Relaxed surfaces of HfCu2I6 (P-1)

Miller indices refer to the conventional cell with roughly a = 10.1 Å, b = 10.1 Å, c = 7.3 Å, alpha = 111.4°, beta = 68.6°, gamma = 93.4°. A slab's termination, or an adsorbate's site, needn't be the most stable one. Unless it was free, the lattice is the bulk crystal's, which may come from another functional.

A (110) slab (8 Cu, 4 Hf and 24 I atoms), relaxed in r2SCAN+rVV10:
36
Lattice="7.29 0 0 0.0686 12.5925 0 0 0 27.0577" pbc="T T F"
I 4.678 4.511 8.297
I 1.068 10.835 8.292
I 4.848 0.246 8.528
I 1.017 2.221 8.518
I 1.184 6.508 8.535
I 4.712 8.537 8.535
Cu 2.229 8.772 9.14
Cu 5.866 2.486 9.341
Hf 7.22 0.118 10.135
Hf 3.541 6.486 10.133
Cu 4.88 4.148 10.961
I 2.332 0.267 11.679
I 2.406 4.433 11.737
I 5.889 6.426 11.741
I 5.959 10.7 11.689
I 2.361 8.518 11.888
I 6.08 2.131 11.982
Cu 0.787 11.349 12.759
Cu 2.836 7.727 14.298
I 4.765 4.352 15.075
I 1.262 10.558 15.17
I 4.956 0.057 15.317
I 1.148 2.05 15.32
I 1.222 6.216 15.378
I 4.954 8.375 15.369
Cu 5.965 2.335 16.097
Hf 3.625 6.365 16.922
Hf 0.082 12.59 16.924
Cu 4.978 3.997 17.717
Cu 1.395 10.303 17.917
I 2.538 4.262 18.54
I 5.996 6.238 18.53
I 6.201 10.539 18.523
I 2.439 12.568 18.522
I 6.167 1.972 18.761
I 2.555 8.24 18.766

A (11-1) slab (12 Cu, 6 Hf and 36 I atoms), relaxed in r2SCAN+rVV10:
54
Lattice="9.8877 0 0 -5.0022 13.6271 0 0 0 29.4959" pbc="T T F"
I 2.07 5.998 7.551
I -0.352 12.817 7.563
I 4.852 3.253 8.846
I 2.36 10.096 8.853
Cu 2.572 7.657 9.444
I -1.72 9.701 9.52
Cu 4.952 0.791 9.577
I 0.872 2.848 9.676
Hf 2.782 4.914 10.088
Hf 0.32 11.642 10.084
I 7.283 0.085 10.442
I 4.802 6.912 10.454
Cu 3.174 2.181 10.694
I 0.784 6.667 11.315
I -1.729 13.34 11.373
Cu -0.923 9.45 11.838
I 7.422 3.953 12.124
I 4.988 10.852 12.183
I 3.394 3.861 12.66
I 0.988 10.73 12.72
Cu -0.51 5.17 12.973
I 0.222 1.337 13.53
I -2.269 8.032 13.534
Cu -4.514 12.526 14.099
I 6.064 1.005 14.21
I 3.623 7.78 14.333
Hf 8.11 2.972 14.748
Hf 5.609 9.786 14.748
I -2.292 11.791 15.163
I 0.269 4.939 15.285
Cu 5.845 7.046 15.397
I 6.111 4.607 15.966
I 3.6 11.539 15.961
Cu 6.843 0.774 16.523
I 2.94 2.083 16.836
I 0.343 8.841 16.776
I 6.231 8.719 17.313
I 8.799 1.991 17.372
Cu 2.254 10.121 17.658
I 3.06 6.231 18.123
I 0.547 12.904 18.181
Cu 3.159 3.763 18.802
I -3.471 12.66 19.042
I -0.95 5.859 19.054
Hf 3.551 1.03 19.407
Hf 1.011 7.929 19.412
I 5.461 3.096 19.82
Cu 1.381 5.153 19.919
I 3.051 9.87 19.976
Cu -1.241 11.914 20.052
I 1.481 2.691 20.65
I -1.029 9.475 20.643
I 1.683 6.754 21.933
I -0.739 13.573 21.945

A (111) slab (12 Cu, 6 Hf and 36 I atoms), relaxed in r2SCAN+rVV10:
54
Lattice="10.0318 0 0 -4.4526 13.4012 0 0 0 29.5263" pbc="T T F"
I -2.098 7.114 7.548
I 5.086 0.415 7.585
I 4.972 4.262 8.85
I -2.295 11.005 8.886
Cu 6.453 6.213 9.442
I 8.21 1.769 9.539
Cu -0.684 12.872 9.606
I 0.93 8.612 9.667
Hf 5.395 1.744 10.101
Hf -1.871 8.372 10.094
I 2.544 1.578 10.457
I 5.326 8.266 10.472
Cu -0.317 10.642 10.71
I -1.567 5.711 11.281
I 1.274 12.521 11.412
Cu 7.8 2.503 11.855
I 2.63 5.527 12.134
I 5.307 12.194 12.202
I 5.526 2.871 12.731
I -1.597 9.538 12.678
Cu 0.36 5.919 12.986
I -0.292 2.658 13.557
I 2.429 9.26 13.55
Cu 3.885 11.237 14.119
I 5.632 6.776 14.231
I 2.815 0.114 14.34
Hf 0 0 14.763
Hf 2.79 6.701 14.763
I 2.764 13.287 15.187
I -0.053 6.625 15.296
Cu 1.694 2.164 15.407
I 3.15 4.142 15.976
I 5.872 10.743 15.969
Cu 5.219 7.482 16.541
I 7.177 3.863 16.849
I 0.053 10.53 16.795
I 0.272 1.207 17.325
I 2.949 7.874 17.392
Cu -2.221 10.898 17.672
I 4.305 0.88 18.115
I 7.146 7.69 18.245
Cu 5.896 2.759 18.816
I 0.253 5.136 19.054
I 3.035 11.823 19.069
Hf 7.451 5.029 19.432
Hf 0.184 11.657 19.425
Cu 6.263 0.529 19.921
I 4.649 4.79 19.86
I -2.631 11.632 19.988
Cu -0.874 7.188 20.085
I 7.874 2.396 20.64
I 0.607 9.139 20.676
I 0.494 12.986 21.941
I 7.677 6.287 21.978

A (1-10) slab (8 Cu, 4 Hf and 24 I atoms), relaxed in r2SCAN+rVV10:
36
Lattice="7.29 0 0 -0.2495 13.5656 0 0 0 25.814" pbc="T T F"
I 4.822 1.828 7.681
I 2.257 5.36 7.728
I 4.709 8.593 7.669
I 2.167 12.137 7.709
Cu 4.148 10.916 8.542
Cu 4.198 4.099 8.645
I 1.251 1.741 9.626
Hf 3.679 0.175 9.741
Hf 3.569 6.96 9.706
I 1.191 8.572 9.766
I 5.827 12.168 9.85
I 5.934 5.38 9.876
Cu 2.985 2.962 10.886
I 4.726 8.624 11.74
I 2.299 12.044 11.744
I 4.963 1.782 11.766
I 2.359 5.273 11.835
Cu 2.268 7.96 12.015
Cu 1.105 12.909 13.799
I 1.264 2.031 13.979
I 5.951 5.521 14.048
I 1.074 8.825 14.07
I 5.938 12.245 14.074
Cu 0.638 4.341 14.928
I 4.979 1.924 15.938
I 4.837 8.701 15.964
I 2.182 12.297 16.048
Hf 0.054 0.343 16.108
Hf -0.056 7.128 16.073
I 2.372 5.562 16.188
Cu 6.715 3.204 17.169
Cu 6.516 9.953 17.272
I 1.366 1.943 18.086
I 6.091 5.476 18.133
I 1.207 8.732 18.105
I 5.954 12.276 18.145

A (1-11) slab (8 Cu, 4 Hf and 24 I atoms), relaxed in r2SCAN+rVV10:
36
Lattice="9.8877 0 0 -0.7239 10.0057 0 0 0 25.8043" pbc="T T F"
I 5.369 2.333 7.702
I 9.365 3.029 7.685
I 0.04 7.345 7.733
I 4.036 8.019 7.655
Cu 5.954 0.078 8.538
Cu 0.583 5.101 8.662
I 6.688 5.433 9.631
Hf 7.389 2.624 9.73
Hf 2.096 7.608 9.708
I 2.208 0.404 9.757
I 7.319 9.844 9.836
I 2.732 4.831 9.882
Cu 8.8 5.121 10.868
I 5.397 2.169 11.737
I 4.084 8.029 11.729
I 9.427 2.908 11.759
I 0.068 7.207 11.842
Cu 1.839 9.232 12.013
Cu 5.127 3.619 13.791
I 6.898 5.644 13.962
I 7.427 9.943 14.045
I 2.293 0.676 14.067
I 2.883 4.822 14.076
Cu 8.054 7.729 14.936
I 4.235 8.02 15.922
I 5.482 2.441 16.047
I 9.535 3.007 15.968
Hf 0.301 0.221 16.074
Hf 4.87 5.242 16.097
I 0.278 7.418 16.173
Cu 6.383 7.75 17.142
Cu 1.736 2.767 17.266
I 2.321 0.512 18.103
I 2.93 4.832 18.149
I 6.926 5.505 18.071
I 7.489 9.822 18.119

A (001) slab (8 Cu, 4 Hf and 24 I atoms), relaxed in r2SCAN+rVV10:
36
Lattice="9.7697 0 0 -0.6815 10.0744 0 0 0 25.6166" pbc="T T F"
I 4.36 3.123 7.478
I 4.749 6.948 7.479
I 0.166 1.983 7.579
I 8.922 8.097 7.583
Hf 0.001 0.005 9.625
I 6.87 0.359 9.647
Cu 3.922 2.014 9.625
Hf 4.556 5.034 9.639
Cu 5.177 8.062 9.625
I 2.223 9.719 9.621
Cu 8.549 2.556 9.663
I 7.397 4.8 9.664
I 1.711 5.281 9.655
Cu 0.545 7.52 9.663
I 0.261 1.978 11.669
I 8.833 8.106 11.668
I 4.313 3.112 11.782
I 4.805 6.953 11.78
I 1.682 5.649 13.836
I 2.174 9.489 13.834
I 6.907 0.549 13.947
I 7.424 4.496 13.948
Cu 3.247 0.513 15.992
I 0.298 2.168 15.97
Hf 7.167 2.522 15.992
I 4.264 2.883 15.996
Cu 1.31 4.539 15.992
Cu 5.942 5.082 15.954
I 4.776 7.32 15.962
Hf 1.931 7.568 15.978
I 8.86 7.802 15.953
Cu 7.707 10.045 15.954
I 7.003 0.544 18.037
I 7.335 4.504 18.034
I 1.738 5.653 18.138
I 2.127 9.478 18.139
